Relaxed structures: P42/mnm TiO2(100) on P4/nmm NaMgAs(001)

3 cells of TiO2(100) on 2 of NaMgAs(001), with [010] along [100]; the film is strained by −1.6% and −4.8% in the plane and +4.0% along its normal. The learned potential PET-MAD placed the film on the substrate, for up to three pairs of terminations. DFT then relaxed up to 6 Å on each side of the interface, with the rest of the substrate held and the rest of the film rigid, and the same atoms of each slab alone.

The interface (12 As, 12 Mg, 12 Na, 48 O and 24 Ti atoms), relaxed in r2SCAN+rVV10:
108
Lattice="4.3654 0 0 0 8.7307 0 0 0 53.76" pbc="T T F"
Na 4.359 2.186 6.988
Na 4.359 6.552 6.988
As 2.172 0.003 7.909
As 2.172 4.369 7.909
Mg 4.353 -0.001 9.466
Mg 2.173 2.184 9.468
Mg 4.353 4.365 9.466
Mg 2.173 6.549 9.468
As 4.358 2.185 10.996
As 4.358 6.55 10.996
Na 2.183 0 12.011
Na 2.183 4.365 12.011
Na 0 2.183 13.919
Na 0 6.548 13.919
As 2.183 0 14.964
As 2.183 4.365 14.964
Mg 0 0 16.507
Mg 2.183 2.183 16.507
Mg 0 4.365 16.507
Mg 2.183 6.548 16.507
As 0 2.183 18.049
As 0 6.548 18.049
Na 2.183 0 19.094
Na 2.183 4.365 19.094
Na 0 2.183 21.003
Na 0 6.548 21.003
As 2.171 4.361 21.995
As 2.174 8.727 22.003
Mg 4.347 4.361 23.542
Mg 2.176 2.17 23.566
Mg 2.176 6.552 23.563
Mg 4.353 8.728 23.582
As 4.359 2.189 25.088
As 4.359 6.533 25.087
Na 2.038 4.359 26.104
Na 2.067 8.704 26.353
O 2.579 4.327 28.248
O 2.581 1.375 28.265
O 2.58 7.275 28.267
Ti 3.161 2.852 29.229
Ti 3.161 5.8 29.233
Ti 3.187 8.69 29.327
O 4.347 1.424 29.98
O 4.335 4.325 29.96
O 4.347 7.227 29.981
O 2.081 2.865 30.71
O 2.08 5.786 30.712
O 2.076 8.691 30.76
Ti 1.025 4.325 31.534
Ti 1.022 1.424 31.585
Ti 1.021 7.228 31.587
O 0.121 2.877 32.396
O 0.121 5.774 32.396
O 0.108 8.691 32.398
O 2.298 1.416 33.087
O 2.305 4.325 33.079
O 2.298 7.234 33.087
Ti 3.216 2.867 33.958
Ti 3.216 5.777 33.958
Ti 3.216 8.687 33.958
O 4.127 1.415 34.843
O 4.127 4.325 34.843
O 4.127 7.236 34.843
O 1.943 2.875 35.459
O 1.943 5.785 35.459
O 1.943 8.695 35.459
Ti 1.033 1.414 36.342
Ti 1.033 4.324 36.342
Ti 1.033 7.235 36.342
O 0.123 2.867 37.228
O 0.123 5.777 37.228
O 0.123 8.687 37.228
O 2.308 1.408 37.843
O 2.308 4.319 37.843
O 2.308 7.229 37.843
Ti 3.216 2.867 38.728
Ti 3.216 5.777 38.728
Ti 3.216 8.687 38.728
O 4.127 1.415 39.613
O 4.127 4.325 39.613
O 4.127 7.236 39.613
O 1.943 2.875 40.228
O 1.943 5.785 40.228
O 1.943 8.695 40.228
Ti 1.033 1.414 41.111
Ti 1.033 4.324 41.111
Ti 1.033 7.235 41.111
O 0.14 2.872 41.984
O 0.14 5.783 41.984
O 0.14 8.693 41.984
O 2.32 1.416 42.649
O 2.32 4.326 42.649
O 2.32 7.237 42.649
Ti 3.187 2.871 43.513
Ti 3.187 5.782 43.513
Ti 3.187 8.692 43.513
O 4.245 1.415 44.335
O 4.245 4.325 44.335
O 4.245 7.236 44.335
O 2.156 2.875 45.069
O 2.156 5.785 45.069
O 2.156 8.696 45.069
Ti 0.96 1.412 45.816
Ti 0.96 4.322 45.816
Ti 0.96 7.232 45.816
O 0.396 2.871 46.781
O 0.396 5.781 46.781
O 0.396 8.692 46.781

The strained slab of P42/mnm TiO2(100) alone (48 O and 24 Ti atoms), relaxed in r2SCAN+rVV10:
72
Lattice="4.3654 0 0 0 8.7307 0 0 0 32" pbc="T T F"
O 2.561 1.413 6.75
O 2.561 4.324 6.75
O 2.561 7.234 6.75
Ti 3.123 2.868 7.714
Ti 3.123 5.778 7.714
Ti 3.123 8.689 7.714
O 4.319 1.414 8.463
O 4.319 4.324 8.463
O 4.319 7.234 8.463
O 2.054 2.869 9.212
O 2.054 5.779 9.212
O 2.054 8.689 9.212
Ti 0.99 1.414 10.019
Ti 0.99 4.324 10.019
Ti 0.99 7.235 10.019
O 0.106 2.869 10.882
O 0.106 5.779 10.882
O 0.106 8.69 10.881
O 2.288 1.414 11.563
O 2.288 4.324 11.563
O 2.288 7.234 11.563
Ti 3.196 2.866 12.425
Ti 3.196 5.776 12.425
Ti 3.196 8.686 12.425
O 4.107 1.414 13.31
O 4.107 4.324 13.31
O 4.107 7.234 13.31
O 1.923 2.873 13.925
O 1.923 5.784 13.925
O 1.923 8.694 13.925
Ti 1.013 1.413 14.809
Ti 1.013 4.323 14.809
Ti 1.013 7.234 14.809
O 0.104 2.866 15.695
O 0.104 5.776 15.695
O 0.104 8.686 15.695
O 2.288 1.407 16.31
O 2.288 4.318 16.31
O 2.288 7.228 16.31
Ti 3.196 2.866 17.194
Ti 3.196 5.776 17.194
Ti 3.196 8.686 17.194
O 4.107 1.414 18.079
O 4.107 4.324 18.079
O 4.107 7.234 18.079
O 1.923 2.873 18.695
O 1.923 5.784 18.695
O 1.923 8.694 18.695
Ti 1.013 1.413 19.578
Ti 1.013 4.323 19.578
Ti 1.013 7.234 19.578
O 0.121 2.871 20.451
O 0.121 5.782 20.451
O 0.121 8.692 20.451
O 2.3 1.415 21.116
O 2.3 4.325 21.116
O 2.3 7.236 21.116
Ti 3.167 2.87 21.98
Ti 3.167 5.78 21.98
Ti 3.167 8.691 21.98
O 4.226 1.414 22.802
O 4.226 4.324 22.802
O 4.226 7.234 22.802
O 2.136 2.874 23.535
O 2.136 5.784 23.535
O 2.136 8.695 23.535
Ti 0.94 1.411 24.283
Ti 0.94 4.321 24.283
Ti 0.94 7.231 24.283
O 0.377 2.87 25.248
O 0.377 5.78 25.248
O 0.377 8.691 25.248
